Relaxed crystal structures

MgTiNi2H6 (Amm2), relaxed in r2SCAN:
{"group": "Amm2", "cell": {"a": 4.27, "b": 3.261, "c": 10.336}, "sites": [["Mg", "2a", 0, 0, 0], ["Ti", "2b", 0.5, 0, 0.2769], ["Ni", "2a", 0, 0, 0.7137], ["Ni", "2b", 0.5, 0, 0.5608], ["H", "2a", 0, 0, 0.2207], ["H", "2b", 0.5, 0, 0.0824], ["H", "4c", 0.2663, 0, 0.4437], ["H", "4c", 0.2791, 0, 0.8145]]}

MgTi2H6 (Immm), relaxed in r2SCAN:
{"group": "Immm", "cell": {"a": 3.152, "b": 9.462, "c": 4.561}, "sites": [["Mg", "2a", 0, 0, 0], ["Ti", "4g", 0, 0.3327, 0], ["H", "4j", 0.5, 0, 0.2662], ["H", "8l", 0, 0.172, 0.26]]}

MgTi2H7 (Immm), relaxed in r2SCAN:
{"group": "Immm", "cell": {"a": 3.127, "b": 9.349, "c": 4.715}, "sites": [["Mg", "2a", 0, 0, 0], ["Ti", "4g", 0, 0.3401, 0], ["H", "4j", 0.5, 0, 0.2438], ["H", "8l", 0, 0.1767, 0.252], ["H", "2c", 0.5, 0.5, 0]]}

Mg2TiH6 (I4/mmm), relaxed in r2SCAN:
{"group": "I4/mmm", "cell": {"a": 4.81, "c": 7.19}, "sites": [["Mg", "4d", 0, 0.5, 0.25], ["Ti", "2a", 0, 0, 0], ["H", "4e", 0, 0, 0.251], ["H", "8h", 0.2644, 0.2644, 0]]}

Ni5H (I4/m), relaxed in r2SCAN:
{"group": "I4/m", "cell": {"a": 5.567, "c": 3.53}, "sites": [["Ni", "2b", 0, 0, 0.5], ["Ni", "8h", 0.3051, 0.101, 0], ["H", "2a", 0, 0, 0]]}
